Relaxed structures from a DFT study of Sn on Al's site in AlN (P63mc)

They can include metastable forms and reference structures, such as a clean host or a free molecule. Learned potentials proposed many of the starting structures, and made any amorphous part.

A periodic cell (Al79N80Sn, charge +1), relaxed in HSE06:
160
Lattice="-12.419 0 0 6.2095 -5.3776 9.9362 -1.5524 13.4439 0" pbc="T T T"
Al -12.41 1.803 0.004
Al -9.316 1.79 0.004
Al -6.218 1.806 0
Al -10.865 4.48 0.005
Al -7.773 4.47 0.003
Al -1.545 4.47 0.002
Al -6.237 7.116 0.002
Al -3.079 7.116 0.001
Al -12.412 7.163 0
Al -9.323 7.165 0.001
Al -10.867 9.859 0
Al -7.819 9.863 0.003
Al -1.497 9.862 0.003
Al -12.416 12.549 0
Al -9.319 12.551 0
Al -6.244 12.601 0.004
Al -3.073 12.6 0.004
N -10.87 -0.901 1.895
N -7.759 -0.9 1.895
N -4.653 -0.898 1.895
N -1.558 -0.899 1.895
N -9.314 1.79 1.902
N -6.21 1.793 1.896
N -3.107 1.793 1.895
N 0 1.793 1.902
N -10.867 4.481 1.906
N -7.764 4.48 1.901
N -4.658 4.486 1.894
N -1.552 4.48 1.9
N -9.315 7.172 1.9
N -6.21 7.175 1.894
N -3.106 7.175 1.893
N 0 7.171 1.899
N -10.867 9.86 1.895
N -7.757 9.857 1.894
N -1.558 9.856 1.894
N -4.658 9.859 2.021
Al -10.867 0.893 2.481
Al -7.76 0.895 2.482
Al -4.66 0.904 2.487
Al -1.554 0.903 2.485
Al -9.316 3.582 2.488
Al -6.209 3.585 2.481
Al -3.107 3.585 2.481
Al 0.001 3.585 2.488
Al -10.867 6.273 2.488
Al -7.766 6.27 2.484
Al -4.658 6.273 2.488
Al -1.55 6.27 2.483
Al -6.245 8.942 2.537
Al -3.071 8.942 2.537
Al -9.32 8.963 2.486
Al 0.005 8.963 2.486
Al -10.867 11.653 2.484
Al -7.763 11.653 2.489
Al -4.659 11.693 2.538
Al -1.552 11.653 2.489
N -9.315 -1.792 4.38
N -6.206 -1.793 4.382
N -3.107 -1.787 4.409
N -0.004 -1.793 4.383
N -7.758 0.893 4.377
N -4.658 0.895 4.381
N -1.557 0.893 4.379
N 1.551 0.891 4.376
N -9.315 3.585 4.393
N -6.207 3.584 4.376
N -3.109 3.583 4.376
N -0.001 3.585 4.392
N -7.758 6.277 4.377
N -4.658 6.278 4.383
N -1.558 6.277 4.377
N 1.551 6.276 4.392
N -9.313 8.969 4.379
N -6.215 8.96 4.409
N -3.101 8.961 4.409
N -0.003 8.969 4.379
Al -7.762 -0.898 4.966
Al -4.664 -0.891 4.984
Al -1.55 -0.893 4.982
Al 1.552 -0.899 4.967
Al -9.313 1.78 4.953
Al -6.21 1.792 4.964
Al -3.108 1.792 4.966
Al -0.002 1.782 4.954
Al -7.754 4.484 4.954
Al -4.658 4.481 4.963
Al -1.563 4.484 4.954
Al 1.552 4.482 4.966
Al -9.307 7.178 4.956
Al -6.209 7.164 4.983
Al -3.107 7.165 4.982
Al -0.009 7.178 4.956
Al -7.767 9.865 4.982
Al -4.659 9.86 4.987
Al -1.549 9.865 4.982
Al 1.552 9.862 4.967
N -6.207 -3.581 6.872
N -3.106 -3.586 6.876
N -0.003 -3.58 6.872
N 3.104 -3.584 6.864
N -7.759 -0.902 6.863
N -4.658 -0.895 6.874
N -1.555 -0.9 6.872
N 1.551 -0.899 6.865
N -6.209 1.791 6.863
N -3.106 1.792 6.864
N -0.004 1.777 6.852
N 3.108 1.776 6.851
N -7.749 4.486 6.85
N -4.658 4.484 6.86
N -1.566 4.487 6.851
N 1.552 4.482 6.895
N -9.303 7.182 6.853
N -6.209 7.169 6.875
N -3.107 7.17 6.875
N -0.013 7.182 6.852
Al 3.106 -1.791 7.45
Al -7.755 0.886 7.444
Al -1.561 0.889 7.448
Al 1.552 0.891 7.441
Al -6.202 3.582 7.442
Al -3.114 3.583 7.443
Al -0.033 3.566 7.385
Al 3.136 3.565 7.384
Al -7.76 6.275 7.445
Al -1.556 6.276 7.445
Al 1.552 6.313 7.386
Al -0.004 8.975 7.447
Al 3.108 8.975 7.449
Al -6.208 -1.791 7.458
Al -3.108 -1.794 7.459
Al -0.002 -1.789 7.456
Al -4.658 0.896 7.454
Al -4.658 6.272 7.455
Al -6.21 8.963 7.458
Al -3.106 8.964 7.457
N 1.545 -4.456 9.345
N 4.663 -4.456 9.347
N 3.105 -1.785 9.349
N -1.571 0.88 9.348
N 1.551 0.904 9.346
N 4.673 0.879 9.345
N -0.111 3.521 9.296
N 3.214 3.521 9.295
N -6.194 3.578 9.343
N -3.122 3.579 9.343
N -7.77 6.27 9.349
N -1.547 6.271 9.349
N 1.551 6.405 9.297
N -4.659 -4.484 9.355
N -1.553 -4.481 9.354
N -6.204 -1.791 9.354
N -3.11 -1.799 9.355
N -0.004 -1.783 9.353
N -4.657 0.892 9.352
N -4.658 6.271 9.352
Al 3.103 -3.572 9.935
Al 1.551 -0.898 9.934
Sn 1.551 4.483 9.918

A periodic cell (Al79N80Sn, charge -1), relaxed in HSE06:
160
Lattice="-12.419 0 0 6.2095 -5.3776 9.9362 -1.5524 13.4439 0" pbc="T T T"
Al -3.108 1.796 0.007
Al -4.656 4.493 0.006
Al -1.551 4.473 0.007
Al -12.421 7.173 0.002
Al -9.315 7.177 0.004
Al -6.226 7.163 0.001
Al -7.774 9.846 0.003
Al -1.54 9.844 0.002
Al -10.866 9.859 0.009
Al -6.206 12.57 0.007
Al -3.111 12.568 0.006
Sn -4.648 9.862 0.117
N -10.877 -0.909 1.893
N -7.752 -0.904 1.896
N -4.64 -0.901 1.913
N -1.572 -0.904 1.91
N -9.313 1.784 1.883
N -6.209 1.793 1.892
N -3.108 1.796 1.904
N 0.001 1.788 1.892
N -10.863 4.482 1.891
N -7.764 4.479 1.89
N -4.656 4.497 1.902
N -1.556 4.48 1.901
N -9.314 7.176 1.901
N -6.209 7.189 1.904
N -3.106 7.19 1.902
N -0.003 7.173 1.9
N -7.746 9.848 1.908
N -1.57 9.847 1.907
N -10.867 9.859 1.902
Al -10.868 0.886 2.464
Al -7.757 0.891 2.472
Al -4.66 0.897 2.492
Al -1.555 0.895 2.484
Al -9.313 3.578 2.468
Al -6.208 3.587 2.472
Al -3.11 3.588 2.485
Al 0.002 3.583 2.47
Al -10.866 6.277 2.477
Al -7.758 6.275 2.475
Al -4.657 6.295 2.498
Al -1.559 6.277 2.481
Al -9.312 8.97 2.491
Al -0.003 8.969 2.49
Al -7.746 11.643 2.497
Al -1.57 11.641 2.494
Al -10.867 11.652 2.48
Al -6.235 8.948 2.64
Al -3.085 8.95 2.635
Al -4.659 11.679 2.64
N -4.661 9.859 2.813
N -9.314 -1.789 4.382
N -6.207 -1.792 4.4
N -0.004 -1.792 4.398
N -7.757 0.893 4.368
N -4.673 0.919 4.39
N -1.545 0.916 4.378
N 1.554 0.885 4.356
N -9.316 3.574 4.366
N -6.209 3.586 4.368
N -3.111 3.581 4.377
N 0.005 3.583 4.367
N -7.769 6.255 4.363
N -4.658 6.275 4.399
N -1.549 6.254 4.368
N 1.552 6.28 4.373
N -9.333 8.974 4.381
N 0.017 8.973 4.38
N -3.107 -1.652 4.533
N -6.332 8.891 4.532
N -2.986 8.891 4.529
Al -4.659 9.858 4.783
Al -9.316 1.775 4.937
Al 0.01 1.788 4.942
Al -7.761 4.478 4.94
Al -1.555 4.475 4.944
Al 1.555 4.484 4.941
Al -9.302 7.179 4.943
Al -0.014 7.178 4.944
Al -7.762 -0.895 4.97
Al -4.679 -0.859 5.025
Al -1.533 -0.86 5.023
Al 1.552 -0.898 4.968
Al -6.218 1.804 4.968
Al -3.105 1.791 4.97
Al -4.659 4.479 4.969
Al -6.231 7.132 5.022
Al -3.086 7.134 5.023
Al -7.799 9.862 5.026
Al -1.518 9.861 5.024
Al 1.552 9.862 4.975
N -3.106 -3.586 6.821
N 0.007 1.773 6.826
N 3.103 1.767 6.819
N -7.747 4.489 6.822
N -1.566 4.487 6.828
N 1.555 4.483 6.836
N -9.292 7.182 6.828
N -0.023 7.182 6.828
N -6.232 -3.569 6.912
N 0.021 -3.569 6.91
N 3.104 -3.587 6.876
N -7.767 -0.895 6.869
N -4.682 -0.877 6.912
N -1.53 -0.881 6.909
N 1.558 -0.896 6.868
N -6.217 1.798 6.869
N -3.102 1.793 6.871
N -4.658 4.471 6.867
N -6.21 7.139 6.91
N -3.106 7.14 6.91
Al -3.106 -1.806 7.409
Al 1.555 0.898 7.441
Al -0.02 3.571 7.372
Al 3.13 3.567 7.364
Al 1.552 6.306 7.367
Al -6.198 8.966 7.411
Al -3.117 8.968 7.411
Al -6.22 -1.784 7.479
Al 0.01 -1.784 7.477
Al 3.104 -1.793 7.457
Al -7.768 0.897 7.453
Al -4.661 0.91 7.469
Al -1.545 0.906 7.466
Al -6.216 3.59 7.454
Al -3.101 3.588 7.452
Al -7.772 6.264 7.456
Al -4.657 6.257 7.477
Al -1.543 6.265 7.457
Al 0.003 8.958 7.469
Al 3.1 8.958 7.47
N -0.147 3.498 9.211
N 3.262 3.49 9.2
N 1.549 6.456 9.205
N -4.657 -4.488 9.336
N -1.552 -4.484 9.336
N -3.109 -1.801 9.334
N 1.553 0.905 9.345
N 1.544 -4.462 9.363
N 4.663 -4.462 9.365
N -6.209 -1.789 9.37
N 0.004 -1.782 9.369
N 3.102 -1.789 9.356
N -4.657 0.905 9.362
N -1.565 0.885 9.362
N 4.668 0.874 9.353
N -6.192 3.587 9.353
N -3.121 3.589 9.352
N -7.779 6.265 9.356
N -4.657 6.269 9.369
N -1.538 6.267 9.358
Al -6.199 -3.584 9.927
Al -3.106 -3.593 9.912
Al -0.009 -3.579 9.928
Al -4.65 -0.896 9.924
Al -1.564 -0.905 9.925
Al 3.123 1.783 9.933
Al -6.218 7.166 9.926
Al -3.098 7.17 9.928

A periodic cell (Al79N80Sn, charge +1), relaxed in DD-r2SCAN (23.6% exact exchange):
160
Lattice="-12.3744 0 0 6.1872 -5.3583 9.9012 -1.5468 13.3956 0" pbc="T T T"
Al -12.366 1.797 0.003
Al -9.283 1.783 0.003
Al -6.196 1.8 0
Al -10.826 4.464 0.005
Al -7.745 4.454 0.003
Al -1.539 4.454 0.001
Al -12.367 7.138 -0.001
Al -9.29 7.139 0.001
Al -6.215 7.091 0.001
Al -3.068 7.091 0
Al -10.828 9.823 -0.001
Al -7.791 9.827 0.002
Al -1.491 9.826 0.002
Al -12.371 12.504 -0.001
Al -9.286 12.506 -0.001
Al -6.221 12.556 0.003
Al -3.062 12.555 0.003
N -10.831 -0.898 1.888
N -7.731 -0.896 1.888
N -4.636 -0.894 1.888
N -1.552 -0.895 1.888
N -9.281 1.784 1.895
N -6.187 1.787 1.889
N -3.095 1.786 1.888
N 0 1.786 1.895
N -10.828 4.465 1.898
N -7.736 4.464 1.894
N -4.641 4.47 1.887
N -1.546 4.464 1.893
N -9.282 7.146 1.893
N -6.187 7.15 1.886
N -3.095 7.15 1.886
N 0 7.145 1.892
N -10.828 9.824 1.888
N -7.729 9.821 1.887
N -1.553 9.821 1.887
N -4.641 9.824 2.011
Al -10.828 0.89 2.472
Al -7.732 0.892 2.472
Al -4.643 0.901 2.478
Al -1.548 0.9 2.476
Al -9.283 3.57 2.479
Al -6.187 3.572 2.472
Al -3.096 3.573 2.472
Al 0.001 3.572 2.479
Al -7.739 6.247 2.475
Al -1.544 6.248 2.474
Al -10.828 6.25 2.479
Al -4.641 6.251 2.479
Al -9.287 8.931 2.477
Al -6.222 8.911 2.528
Al -3.06 8.911 2.527
Al 0.005 8.931 2.477
Al -10.828 11.611 2.475
Al -7.735 11.611 2.48
Al -1.547 11.611 2.48
Al -4.642 11.651 2.528
N -9.281 -1.785 4.364
N -6.184 -1.787 4.366
N -3.096 -1.78 4.392
N -0.004 -1.786 4.367
N -7.73 0.89 4.361
N -4.641 0.891 4.365
N -1.551 0.89 4.363
N 1.545 0.888 4.36
N -9.282 3.572 4.377
N -6.185 3.571 4.36
N -3.098 3.571 4.36
N -0.001 3.573 4.377
N -7.73 6.255 4.361
N -4.641 6.255 4.367
N -1.552 6.255 4.361
N 1.546 6.254 4.377
N -9.28 8.937 4.363
N -6.193 8.928 4.392
N -3.09 8.928 4.392
N -0.003 8.937 4.363
Al -7.734 -0.895 4.948
Al 1.547 -0.896 4.949
Al -9.279 1.774 4.935
Al -6.187 1.786 4.947
Al -3.096 1.786 4.948
Al -0.002 1.776 4.937
Al -7.726 4.468 4.936
Al -4.641 4.465 4.946
Al -1.557 4.468 4.936
Al 1.546 4.466 4.949
Al -9.273 7.152 4.939
Al -0.009 7.152 4.938
Al 1.546 9.827 4.949
Al -4.647 -0.888 4.966
Al -1.544 -0.89 4.964
Al -6.187 7.139 4.965
Al -3.096 7.139 4.964
Al -7.739 9.829 4.964
Al -4.642 9.824 4.969
Al -1.543 9.829 4.964
N -6.185 -3.568 6.848
N -0.003 -3.567 6.847
N 3.093 -3.571 6.84
N -7.732 -0.899 6.838
N -4.642 -0.892 6.849
N -1.549 -0.896 6.847
N 1.546 -0.896 6.841
N -6.186 1.785 6.838
N -3.095 1.786 6.839
N -0.004 1.771 6.827
N 3.097 1.77 6.826
N -7.722 4.47 6.826
N -4.641 4.468 6.835
N -1.56 4.471 6.826
N -3.096 7.144 6.85
N -9.27 7.156 6.828
N -0.012 7.156 6.828
N -3.095 -3.573 6.852
N 1.546 4.466 6.872
N -6.186 7.143 6.85
Al -6.186 -1.784 7.431
Al -3.097 -1.787 7.432
Al -0.002 -1.783 7.43
Al 3.095 -1.784 7.423
Al -7.727 0.883 7.417
Al -4.641 0.892 7.428
Al -1.556 0.885 7.422
Al 1.546 0.888 7.414
Al -6.179 3.57 7.416
Al -3.103 3.57 7.416
Al -0.033 3.553 7.359
Al 3.125 3.552 7.359
Al -4.641 6.249 7.428
Al -7.732 6.253 7.419
Al -1.55 6.253 7.419
Al 1.546 6.291 7.36
Al -6.188 8.931 7.431
Al -3.095 8.932 7.43
Al -0.004 8.943 7.421
Al 3.097 8.943 7.422
N -4.642 -4.468 9.322
N -1.547 -4.465 9.32
N 1.539 -4.44 9.312
N 4.646 -4.44 9.314
N -6.182 -1.785 9.321
N -3.099 -1.792 9.322
N -0.004 -1.777 9.319
N 3.094 -1.778 9.315
N -4.64 0.889 9.318
N -1.565 0.877 9.314
N 1.546 0.902 9.313
N 4.656 0.876 9.311
N -0.11 3.509 9.263
N 3.202 3.508 9.263
N -6.171 3.565 9.31
N -3.111 3.566 9.31
N -7.742 6.247 9.316
N -4.641 6.249 9.318
N -1.541 6.249 9.316
N 1.546 6.382 9.264
Al 3.092 -3.559 9.9
Al 1.546 -0.895 9.899
Sn 1.546 4.467 9.882

A periodic cell (Al79N80Sn, charge -1), relaxed in DD-r2SCAN (23.6% exact exchange):
160
Lattice="-12.3744 0 0 6.1872 -5.3583 9.9012 -1.5468 13.3956 0" pbc="T T T"
Al -3.097 1.791 0.01
Al -4.639 4.478 0.009
Al -1.546 4.459 0.01
Al -12.376 7.147 0.004
Al -6.204 7.139 0.003
Al -9.282 7.152 0.006
Al -10.828 9.824 0.012
Al -7.746 9.811 0.006
Al -1.535 9.809 0.005
Al -6.183 12.525 0.009
Al -3.101 12.523 0.008
Sn -4.633 9.826 0.11
N -10.838 -0.905 1.888
N -7.724 -0.9 1.892
N -4.623 -0.898 1.909
N -1.567 -0.901 1.906
N -9.28 1.779 1.879
N -6.187 1.787 1.888
N -3.098 1.79 1.899
N 0 1.783 1.887
N -10.825 4.467 1.887
N -7.736 4.464 1.885
N -4.639 4.482 1.898
N -1.551 4.465 1.896
N -0.003 7.148 1.896
N -9.281 7.151 1.897
N -6.186 7.166 1.9
N -3.095 7.166 1.897
N -10.828 9.824 1.897
N -7.717 9.813 1.904
N -1.565 9.812 1.903
Al -10.829 0.883 2.458
Al -7.73 0.888 2.465
Al -4.643 0.893 2.486
Al -1.55 0.892 2.478
Al -9.28 3.566 2.461
Al -6.185 3.575 2.466
Al -3.1 3.576 2.479
Al 0.001 3.571 2.463
Al -10.828 6.255 2.47
Al -7.73 6.254 2.469
Al -4.641 6.274 2.492
Al -1.554 6.256 2.475
Al -9.279 8.938 2.485
Al -0.004 8.937 2.483
Al -10.828 11.611 2.474
Al -7.718 11.601 2.49
Al -1.565 11.6 2.488
Al -6.21 8.918 2.635
Al -3.077 8.92 2.63
Al -4.642 11.635 2.636
N -4.644 9.825 2.814
N 1.548 0.883 4.343
N -9.281 -1.782 4.369
N -6.185 -1.784 4.387
N -0.004 -1.785 4.385
N -7.73 0.89 4.355
N -4.657 0.917 4.377
N -1.539 0.913 4.365
N -9.282 3.562 4.352
N -6.187 3.574 4.354
N -3.1 3.569 4.364
N 0.005 3.571 4.354
N -7.741 6.233 4.351
N -1.543 6.232 4.355
N -4.641 6.253 4.386
N 1.547 6.258 4.36
N -9.299 8.943 4.368
N 0.017 8.942 4.368
N -3.096 -1.643 4.522
N -6.311 8.859 4.521
N -2.974 8.859 4.518
Al -4.643 9.823 4.769
Al -9.283 1.77 4.921
Al 0.009 1.782 4.926
Al -7.733 4.462 4.924
Al -1.55 4.46 4.929
Al 1.549 4.468 4.925
Al -9.269 7.154 4.928
Al -0.014 7.153 4.929
Al -7.734 -0.891 4.955
Al -4.662 -0.855 5.01
Al -1.528 -0.856 5.008
Al 1.546 -0.894 4.953
Al -6.196 1.798 4.953
Al -3.095 1.785 4.955
Al -4.643 4.463 4.954
Al -6.208 7.108 5.008
Al -3.075 7.109 5.008
Al -7.772 9.827 5.011
Al -1.513 9.826 5.009
Al 1.546 9.827 4.959
N -3.095 -3.573 6.801
N -7.739 -0.891 6.847
N 1.553 -0.892 6.846
N -6.195 1.793 6.847
N -3.092 1.787 6.849
N 0.006 1.767 6.804
N 3.092 1.762 6.797
N -7.719 4.474 6.801
N -4.642 4.456 6.845
N -1.561 4.472 6.805
N 1.549 4.467 6.814
N -9.259 7.158 6.806
N -0.022 7.157 6.807
N -6.21 -3.555 6.89
N 0.021 -3.555 6.888
N 3.093 -3.573 6.854
N -4.666 -0.873 6.891
N -1.524 -0.877 6.887
N -6.188 7.114 6.888
N -3.094 7.115 6.889
Al -0.02 3.558 7.346
Al 3.118 3.555 7.34
Al 1.546 6.284 7.342
Al -3.095 -1.799 7.386
Al 3.093 -1.786 7.433
Al -7.74 0.894 7.428
Al -4.645 0.907 7.445
Al -1.54 0.903 7.442
Al 1.549 0.896 7.417
Al -6.193 3.577 7.43
Al -3.09 3.575 7.428
Al -7.745 6.242 7.432
Al -1.538 6.243 7.433
Al -6.177 8.935 7.387
Al -3.106 8.936 7.388
Al 0.003 8.927 7.445
Al 3.089 8.927 7.446
Al -6.198 -1.777 7.455
Al 0.01 -1.777 7.453
Al -4.641 6.236 7.453
N -0.145 3.487 9.178
N 3.247 3.48 9.169
N 1.544 6.43 9.174
N -4.641 -4.471 9.306
N -1.546 -4.467 9.306
N 1.539 -4.446 9.332
N 4.645 -4.446 9.334
N -6.188 -1.782 9.339
N -3.097 -1.793 9.304
N 0.004 -1.775 9.339
N 3.091 -1.781 9.325
N -4.64 0.902 9.332
N -1.559 0.883 9.331
N 1.547 0.904 9.314
N 4.651 0.873 9.322
N -6.171 3.575 9.322
N -3.11 3.577 9.321
N -7.752 6.243 9.326
N -4.641 6.247 9.338
N -1.532 6.245 9.328
Al -6.178 -3.571 9.895
Al -3.095 -3.579 9.879
Al -0.009 -3.566 9.896
Al -4.634 -0.892 9.892
Al -1.558 -0.9 9.893
Al 3.112 1.778 9.9
Al -6.196 7.141 9.893
Al -3.087 7.144 9.895

A periodic cell (Al79N80Sn, charge +1), relaxed in r2SCAN:
160
Lattice="-12.4284 0 0 6.2142 -5.3816 9.9578 -1.5535 13.4541 0" pbc="T T T"
Al -12.42 1.805 0.004
Al -9.323 1.791 0.004
Al -6.223 1.807 0.001
Al -3.108 1.807 -0.001
Al -10.873 4.484 0.005
Al -7.779 4.473 0.004
Al -1.546 4.473 0.002
Al -6.242 7.121 0.003
Al -3.081 7.12 0.002
Al -12.421 7.169 0
Al -9.33 7.17 0.002
Al -10.876 9.866 0
Al -7.826 9.871 0.004
Al -1.497 9.87 0.004
Al -12.425 12.559 0
Al -9.327 12.561 0
Al -6.249 12.611 0.005
Al -3.074 12.61 0.005
N -10.878 -0.901 1.898
N -7.765 -0.9 1.898
N -4.657 -0.898 1.898
N -1.558 -0.899 1.898
N -9.321 1.792 1.904
N -6.214 1.795 1.899
N -3.109 1.794 1.898
N 0 1.794 1.904
N -10.875 4.485 1.908
N -7.77 4.483 1.904
N -4.661 4.49 1.897
N -1.553 4.483 1.903
N -9.322 7.177 1.903
N -6.215 7.18 1.897
N -3.108 7.18 1.896
N 0 7.176 1.902
N -10.875 9.867 1.898
N -7.764 9.864 1.898
N -1.559 9.864 1.898
N -4.661 9.867 2.029
Al -10.875 0.894 2.487
Al -7.766 0.896 2.488
Al -4.663 0.905 2.493
Al -1.555 0.904 2.491
Al -9.323 3.585 2.493
Al -6.214 3.588 2.487
Al -3.11 3.588 2.487
Al 0.001 3.588 2.494
Al -10.875 6.278 2.493
Al -7.773 6.274 2.49
Al -4.661 6.277 2.495
Al -1.55 6.275 2.489
Al -6.251 8.949 2.543
Al -3.072 8.949 2.543
Al -9.328 8.97 2.492
Al 0.005 8.97 2.492
Al -10.875 11.662 2.49
Al -7.769 11.662 2.496
Al -4.662 11.703 2.543
Al -1.553 11.662 2.496
N -9.322 -1.793 4.388
N -6.211 -1.794 4.391
N -3.109 -1.788 4.417
N -0.004 -1.794 4.391
N -7.764 0.894 4.385
N -4.662 0.896 4.389
N -1.558 0.894 4.387
N 1.552 0.892 4.384
N -9.322 3.587 4.4
N -6.212 3.587 4.384
N -3.111 3.586 4.384
N -0.001 3.588 4.4
N -7.764 6.282 4.385
N -4.661 6.282 4.391
N -1.559 6.282 4.385
N 1.553 6.281 4.4
N -9.32 8.976 4.388
N -6.22 8.967 4.417
N -3.103 8.967 4.417
N -0.002 8.976 4.387
Al -7.767 -0.899 4.978
Al -4.667 -0.891 4.995
Al -1.551 -0.894 4.993
Al 1.554 -0.899 4.978
Al -9.32 1.782 4.964
Al -6.214 1.793 4.976
Al -3.11 1.794 4.978
Al -0.002 1.784 4.966
Al -7.76 4.487 4.965
Al -4.662 4.484 4.975
Al -1.564 4.488 4.965
Al 1.553 4.485 4.977
Al -9.314 7.183 4.968
Al -6.214 7.17 4.994
Al -3.109 7.17 4.994
Al -0.009 7.183 4.967
Al -7.773 9.872 4.993
Al -4.662 9.867 4.998
Al -1.55 9.872 4.993
Al 1.553 9.87 4.978
N -6.212 -3.584 6.886
N -3.109 -3.589 6.889
N -0.003 -3.583 6.886
N 3.107 -3.587 6.878
N -7.765 -0.903 6.877
N -4.662 -0.896 6.888
N -1.556 -0.9 6.886
N 1.552 -0.9 6.879
N -6.213 1.793 6.877
N -3.109 1.793 6.878
N -0.004 1.778 6.865
N 3.11 1.777 6.864
N -7.755 4.49 6.864
N -4.661 4.487 6.874
N -1.567 4.49 6.864
N 1.553 4.486 6.908
N -9.31 7.187 6.866
N -6.213 7.174 6.888
N -3.109 7.175 6.888
N -0.013 7.187 6.865
Al -0.033 3.569 7.401
Al 3.138 3.568 7.401
Al 1.553 6.318 7.402
Al -6.213 -1.792 7.475
Al -3.11 -1.795 7.475
Al -0.002 -1.791 7.473
Al 3.108 -1.792 7.466
Al -7.761 0.887 7.461
Al -4.661 0.896 7.471
Al -1.562 0.889 7.465
Al 1.553 0.892 7.457
Al -6.206 3.585 7.459
Al -3.116 3.586 7.46
Al -7.766 6.28 7.462
Al -4.661 6.277 7.471
Al -1.557 6.281 7.462
Al -6.215 8.97 7.474
Al -3.108 8.971 7.474
Al -0.004 8.982 7.464
Al 3.11 8.981 7.465
N -0.116 3.521 9.313
N 3.221 3.52 9.313
N 1.552 6.416 9.314
N -4.662 -4.487 9.374
N -1.554 -4.484 9.373
N 1.546 -4.459 9.364
N 4.667 -4.459 9.366
N -6.208 -1.793 9.373
N -3.112 -1.8 9.374
N -0.004 -1.785 9.372
N 3.107 -1.786 9.368
N -4.66 0.893 9.37
N -1.572 0.881 9.366
N 1.552 0.904 9.365
N 4.676 0.88 9.364
N -6.198 3.581 9.362
N -3.125 3.582 9.362
N -7.775 6.275 9.368
N -4.661 6.276 9.371
N -1.548 6.277 9.368
Sn 1.553 4.487 9.94
Al 1.552 -0.9 9.956

A periodic cell (Al79N80Sn, charge -1), relaxed in r2SCAN:
160
Lattice="-12.4284 0 0 6.2142 -5.3816 9.9578 -1.5535 13.4541 0" pbc="T T T"
Al -3.11 1.798 0.01
Al -4.66 4.496 0.009
Al -1.552 4.477 0.011
Al -12.43 7.178 0.005
Al -9.322 7.183 0.007
Al -6.232 7.166 0.004
Al -3.088 7.164 0
Al -10.875 9.867 0.013
Al -7.783 9.855 0.006
Al -1.539 9.853 0.005
Al -6.213 12.583 0.01
Al -3.112 12.58 0.009
Sn -4.654 9.869 0.122
N -10.885 -0.908 1.899
N -7.759 -0.904 1.902
N -4.645 -0.9 1.918
N -1.572 -0.903 1.916
N -9.321 1.787 1.89
N -6.215 1.795 1.899
N -3.111 1.798 1.909
N 0.001 1.791 1.898
N -10.872 4.486 1.897
N -7.77 4.483 1.896
N -4.66 4.5 1.907
N -1.557 4.484 1.906
N -9.321 7.182 1.907
N -6.214 7.194 1.91
N -3.108 7.195 1.907
N -0.003 7.179 1.906
N -10.875 9.868 1.908
N -7.753 9.857 1.914
N -1.57 9.855 1.913
Al -10.876 0.887 2.474
Al -7.764 0.892 2.482
Al -4.664 0.899 2.501
Al -1.556 0.897 2.494
Al -9.321 3.582 2.478
Al -6.213 3.591 2.482
Al -3.113 3.591 2.494
Al 0.002 3.586 2.48
Al -10.875 6.282 2.486
Al -7.765 6.28 2.485
Al -4.661 6.3 2.507
Al -1.56 6.282 2.49
Al -9.32 8.977 2.5
Al -0.003 8.976 2.499
Al -10.875 11.662 2.49
Al -7.753 11.653 2.505
Al -1.57 11.652 2.503
Al -6.241 8.955 2.645
Al -3.085 8.956 2.642
Al -4.662 11.691 2.647
N -4.664 9.868 2.806
N -9.321 -1.79 4.393
N -6.212 -1.792 4.411
N -0.004 -1.793 4.408
N -7.764 0.894 4.38
N -4.677 0.921 4.402
N -1.546 0.917 4.389
N 1.555 0.886 4.368
N -9.323 3.578 4.378
N -6.214 3.59 4.379
N -3.114 3.585 4.388
N 0.005 3.586 4.379
N -7.775 6.261 4.375
N -4.662 6.281 4.41
N -1.55 6.26 4.379
N 1.553 6.284 4.385
N -9.339 8.981 4.393
N 0.016 8.981 4.392
N -3.109 -1.654 4.54
N -6.335 8.9 4.539
N -2.99 8.9 4.536
Al -4.663 9.866 4.791
Al -7.768 -0.895 4.984
Al -4.682 -0.86 5.038
Al -1.536 -0.861 5.036
Al 1.553 -0.898 4.982
Al -9.324 1.778 4.952
Al -6.223 1.806 4.983
Al -3.108 1.794 4.985
Al 0.009 1.79 4.957
Al -7.767 4.482 4.955
Al -4.663 4.483 4.984
Al -1.557 4.48 4.959
Al 1.556 4.488 4.958
Al -6.235 7.14 5.035
Al -3.089 7.141 5.036
Al -9.31 7.185 4.959
Al -0.013 7.184 4.959
Al -7.804 9.869 5.039
Al -1.52 9.868 5.037
Al 1.553 9.87 4.989
N -3.108 -3.588 6.836
N 0.006 1.774 6.843
N 3.105 1.769 6.836
N -7.753 4.494 6.84
N -1.568 4.492 6.844
N -9.299 7.189 6.845
N -0.023 7.188 6.845
N -6.236 -3.571 6.926
N 0.02 -3.571 6.925
N 3.106 -3.589 6.892
N -7.773 -0.895 6.886
N -4.685 -0.878 6.927
N -1.532 -0.882 6.924
N 1.559 -0.897 6.884
N -6.222 1.8 6.886
N -3.105 1.795 6.888
N -4.662 4.476 6.883
N 1.555 4.487 6.857
N -6.214 7.147 6.924
N -3.108 7.147 6.925
Al -3.108 -1.808 7.43
Al -0.022 3.573 7.393
Al 3.133 3.57 7.387
Al 1.553 6.313 7.389
Al -6.203 8.974 7.432
Al -3.12 8.976 7.432
Al -6.225 -1.785 7.498
Al 0.009 -1.785 7.496
Al 3.106 -1.794 7.477
Al -7.774 0.898 7.473
Al -4.665 0.91 7.488
Al -1.547 0.907 7.486
Al 1.555 0.9 7.46
Al -6.22 3.593 7.474
Al -3.104 3.591 7.472
Al -7.778 6.27 7.475
Al -4.661 6.264 7.496
Al -1.545 6.271 7.476
Al 0.002 8.966 7.488
Al 3.103 8.966 7.489
N -0.159 3.495 9.232
N 3.273 3.488 9.222
N 1.55 6.473 9.227
N -4.661 -4.49 9.358
N -1.554 -4.486 9.359
N 1.543 -4.463 9.385
N 4.667 -4.463 9.386
N -6.213 -1.79 9.391
N -3.111 -1.802 9.357
N 0.003 -1.782 9.39
N 3.104 -1.789 9.378
N -4.66 0.906 9.384
N -1.568 0.884 9.384
N 1.554 0.906 9.367
N 4.673 0.874 9.375
N -6.196 3.59 9.375
N -3.125 3.593 9.374
N -7.784 6.271 9.378
N -4.661 6.275 9.39
N -1.54 6.273 9.38
Al -3.109 -3.595 9.938
Al -4.654 -0.896 9.95
Al -6.203 -3.586 9.953
Al -0.01 -3.581 9.954
Al -1.566 -0.905 9.951
Al -6.222 7.173 9.951
Al -3.101 7.176 9.953
